Relaxed structures: Pm-3m RuAl(110) on Pm-3m KZnF3(100)

4 cells of RuAl(110) on 3 of KZnF3(100), with [001] along [011]; the film is strained by +1.6% and −4.2% in the plane and +1.6% along its normal. The learned potential PET-MAD placed the film on the substrate, for up to three pairs of terminations. DFT then relaxed up to 6 Å on each side of the interface, with the rest of the substrate held and the rest of the film rigid, and the same atoms of each slab alone.

The interface (24 Al, 45 F, 15 K, 24 Ru and 15 Zn atoms), relaxed in r2SCAN+rVV10:
123
Lattice="4.0344 4.0344 0 -8.0688 4.0344 0 0 0 44.8" pbc="T T F"
F -2.022 2.016 6.877
F 2.012 2.016 6.877
F -2.022 6.05 6.877
K -4.037 4.032 7.046
K -0.003 4.032 7.046
K 4.032 4.032 7.046
Zn -2.021 2.017 8.87
F -0.003 2.014 8.913
Zn 2.013 2.017 8.87
F -6.055 4.034 8.914
F -2.021 4.034 8.914
F 2.014 4.034 8.914
F -4.037 6.049 8.913
F -0.003 6.049 8.913
Zn -2.021 6.051 8.87
F -2.018 2.016 10.9
F 2.016 2.016 10.9
K -4.036 4.03 10.936
K -0.002 4.03 10.936
F -2.018 6.05 10.9
K -4.036 8.065 10.936
F -4.034 2.017 12.916
Zn -2.017 2.017 12.916
F 0 2.017 12.916
Zn 2.017 2.017 12.916
F -6.052 4.034 12.916
F -2.017 4.034 12.916
F 2.017 4.034 12.916
F -4.034 6.052 12.916
Zn -2.017 6.052 12.916
K 0 0 14.933
F -2.017 2.017 14.933
F 2.017 2.017 14.933
K -4.034 4.034 14.933
K 0 4.034 14.933
F -2.017 6.052 14.933
F -4.034 2.017 16.95
Zn -2.017 2.017 16.95
F 0 2.017 16.95
Zn 2.017 2.017 16.95
F -6.052 4.034 16.95
F -2.017 4.034 16.95
F 2.017 4.034 16.95
F -4.034 6.052 16.95
Zn -2.017 6.052 16.95
K 0 0 18.967
F -2.017 2.017 18.967
F 2.017 2.017 18.967
K -4.034 4.034 18.967
K 0 4.034 18.967
F -2.017 6.052 18.967
F 0.035 2 20.941
F 2.033 3.997 20.937
F -6.069 4.069 20.942
F -4.072 6.067 20.936
F -4.035 2.017 20.987
Zn -2.012 2.01 21.009
Zn 2.016 2.016 20.953
F -2.017 4.033 20.988
Zn -2.024 6.057 21.009
K 0.139 3.899 22.807
K -4.168 4.175 22.807
F -1.776 1.763 22.956
F -2.273 6.29 22.956
K 4.032 4.031 23.065
F 2.012 2.011 23.253
F -4.042 2.026 24.092
F -2.009 4.027 24.097
Zn -2.339 2.325 24.943
Zn -1.707 5.733 24.943
Zn 2.006 2.006 25.221
F -0.19 2.179 25.23
F -5.903 3.847 25.224
F 1.797 4.193 25.214
F -3.873 5.82 25.22
Al -0.523 2.497 27.069
Al -5.586 3.526 27.067
Al 1.491 4.502 27.054
Al -3.553 5.51 27.057
Ru -3.034 2.96 27.41
Ru -1.05 5.058 27.41
Ru 4.002 4.002 27.566
Ru 2 2 27.697
Ru -1.542 1.492 29.405
Ru 0.488 3.494 29.364
Ru -4.57 4.522 29.364
Ru -2.541 6.522 29.405
Al -2.041 4.007 29.539
Al -0.025 6.025 29.549
Al -7.127 4.973 29.661
Al -5.024 7.076 29.669
Al -0.534 2.503 31.568
Ru -3.049 3 31.624
Al -5.563 3.498 31.567
Al 1.48 4.517 31.568
Ru -1.034 5.016 31.624
Al -3.55 5.513 31.569
Ru -6.077 6.024 31.657
Ru -4.058 8.043 31.692
Al 0.983 0.983 33.741
Al 3 3 33.741
Al -2.043 4.008 33.741
Al -0.025 6.026 33.741
Ru -1.538 1.487 33.756
Ru 0.479 3.504 33.756
Ru -4.563 4.512 33.756
Ru -2.546 6.53 33.756
Al -0.529 2.495 35.878
Ru -3.05 2.999 35.86
Al -5.571 3.504 35.878
Al 1.489 4.512 35.878
Ru -1.033 5.016 35.86
Al -3.554 5.521 35.878
Ru -6.076 6.025 35.86
Ru -4.058 8.042 35.86
Ru -1.533 1.486 37.984
Ru 0.484 3.504 37.984
Al -2.039 4.009 37.985
Ru -4.559 4.512 37.984
Al -7.082 5.018 37.985
Al -0.022 6.026 37.985
Ru -2.542 6.529 37.984
Al -5.065 7.035 37.985

The strained slab of Pm-3m RuAl(110) alone (24 Al and 24 Ru atoms), relaxed in r2SCAN+rVV10:
48
Lattice="4.0344 4.0344 0 -8.0688 4.0344 0 0 0 24" pbc="T T F"
Al -0.535 2.487 6.678
Ru -3.057 2.991 6.696
Al -5.578 3.496 6.678
Al 1.482 4.504 6.678
Ru -1.04 5.008 6.696
Al -3.561 5.513 6.678
Ru -6.083 6.017 6.696
Ru -4.066 8.034 6.696
Ru -1.544 1.478 8.804
Ru 0.474 3.495 8.804
Al -2.048 3.999 8.817
Ru -4.569 4.504 8.804
Al -7.091 5.008 8.817
Al -0.031 6.017 8.817
Ru -2.552 6.521 8.804
Al -5.074 7.025 8.817
Al -0.536 2.487 10.928
Ru -3.057 2.991 10.928
Al -5.579 3.495 10.928
Al 1.481 4.504 10.928
Ru -1.04 5.008 10.928
Al -3.562 5.513 10.928
Ru -6.083 6.017 10.928
Ru -4.066 8.034 10.928
Ru -1.544 1.477 13.07
Ru 0.473 3.495 13.07
Al -2.049 3.999 13.055
Ru -4.57 4.503 13.07
Al -7.092 5.008 13.055
Al -0.032 6.016 13.055
Ru -2.553 6.52 13.07
Al -5.075 7.025 13.055
Al -0.535 2.486 15.192
Ru -3.056 2.99 15.174
Al -5.578 3.494 15.192
Al 1.482 4.503 15.192
Ru -1.039 5.007 15.174
Al -3.561 5.512 15.192
Ru -6.082 6.016 15.174
Ru -4.065 8.033 15.174
Ru -1.54 1.477 17.298
Ru 0.477 3.494 17.298
Al -2.046 4 17.299
Ru -4.565 4.503 17.298
Al -7.089 5.008 17.299
Al -0.029 6.017 17.299
Ru -2.548 6.52 17.298
Al -5.072 7.026 17.299

The interface (24 Al, 45 F, 15 K, 24 Ru and 15 Zn atoms), relaxed in r2SCAN+rVV10:
123
Lattice="4.0344 4.0344 0 -8.0688 4.0344 0 0 0 44.8" pbc="T T F"
F -4.041 2.02 6.661
Zn -2.025 2.018 6.727
F -0.006 2.02 6.661
Zn 2.01 2.018 6.727
F -6.061 4.033 6.659
F -2.027 4.033 6.659
F 2.008 4.033 6.659
F -4.041 6.055 6.661
Zn -2.025 6.052 6.727
K -4.039 4.034 8.646
K -0.005 4.034 8.646
K 4.029 4.034 8.646
F -2.021 2.017 8.713
F 2.013 2.017 8.713
F -2.021 6.051 8.713
Zn -2.021 2.019 10.728
F -0.004 2.017 10.723
Zn 2.013 2.019 10.728
F -6.056 4.036 10.725
F -2.022 4.036 10.725
F 2.013 4.036 10.725
F -4.038 6.051 10.723
Zn -2.021 6.053 10.728
F -0.004 6.051 10.723
K 0 0 12.738
F -2.017 2.017 12.738
F 2.017 2.017 12.738
K -4.034 4.034 12.738
K 0 4.034 12.738
F -2.017 6.052 12.738
F -4.034 2.017 14.756
Zn -2.017 2.017 14.756
F 0 2.017 14.756
Zn 2.017 2.017 14.756
F -6.052 4.034 14.756
F -2.017 4.034 14.756
F 2.017 4.034 14.756
F -4.034 6.052 14.756
Zn -2.017 6.052 14.756
K 0 0 16.773
F -2.017 2.017 16.773
F 2.017 2.017 16.773
K -4.034 4.034 16.773
K 0 4.034 16.773
F -2.017 6.052 16.773
F -4.034 2.017 18.79
Zn -2.017 2.017 18.79
F 0 2.017 18.79
Zn 2.017 2.017 18.79
F -6.052 4.034 18.79
F -2.017 4.034 18.79
F 2.017 4.034 18.79
F -4.034 6.052 18.79
Zn -2.017 6.052 18.79
F -2.043 2.044 20.801
K -4.035 4.037 20.789
K -0.008 4.043 20.772
F -6.018 6.018 20.81
F -2.025 6.059 20.82
K -4.023 8.058 20.776
F 0.002 2.017 22.709
F 2.019 4.033 22.709
Zn -2.021 2.021 22.809
F -6.047 4.021 22.834
F -2.022 4.05 22.802
Zn -6.047 6.048 22.825
F -4.02 6.048 22.835
F -0.015 6.057 22.8
Zn -2.017 6.052 22.887
K -0.049 0.049 24.59
K 0.034 4.001 24.57
K -4.02 4.019 24.666
F -1.993 1.992 24.774
F 1.969 2.066 24.793
F -1.986 6.025 24.971
Ru -1.931 5.977 27.551
Ru 1.087 2.959 27.745
Ru -0.91 0.925 27.768
Al -1.434 3.458 27.762
Ru -3.948 3.961 27.8
Al -6.46 4.46 27.764
Al 0.59 5.48 27.762
Al -4.449 6.474 27.767
Al -4.974 2.928 29.834
Al -2.917 4.99 29.834
Al 0.091 1.944 29.877
Ru -2.438 2.453 29.868
Al 2.104 3.957 29.877
Ru -0.414 4.461 29.859
Ru -5.453 5.464 29.869
Ru -3.442 7.492 29.863
Ru -0.92 0.933 31.988
Ru 1.098 2.951 31.988
Al -1.424 3.456 31.986
Ru -3.945 3.959 31.968
Al -6.467 4.462 31.987
Al 0.591 5.473 31.984
Ru -1.928 5.976 31.971
Al -4.448 6.479 31.985
Al 0.088 1.943 34.109
Ru -2.433 2.447 34.124
Al -4.955 2.951 34.109
Al 2.105 3.96 34.109
Ru -0.416 4.464 34.124
Al -2.938 4.968 34.109
Ru -5.458 5.472 34.124
Ru -3.441 7.49 34.124
Ru -0.919 0.933 36.228
Ru 1.098 2.95 36.228
Al -1.423 3.455 36.246
Ru -3.945 3.959 36.228
Al -6.466 4.464 36.246
Al 0.594 5.472 36.246
Ru -1.928 5.976 36.228
Al -4.449 6.481 36.246
Al 0.091 1.943 38.353
Ru -2.428 2.446 38.352
Al -4.952 2.952 38.353
Al 2.109 3.96 38.353
Ru -0.411 4.464 38.352
Al -2.934 4.969 38.353
Ru -5.454 5.472 38.352
Ru -3.437 7.489 38.352
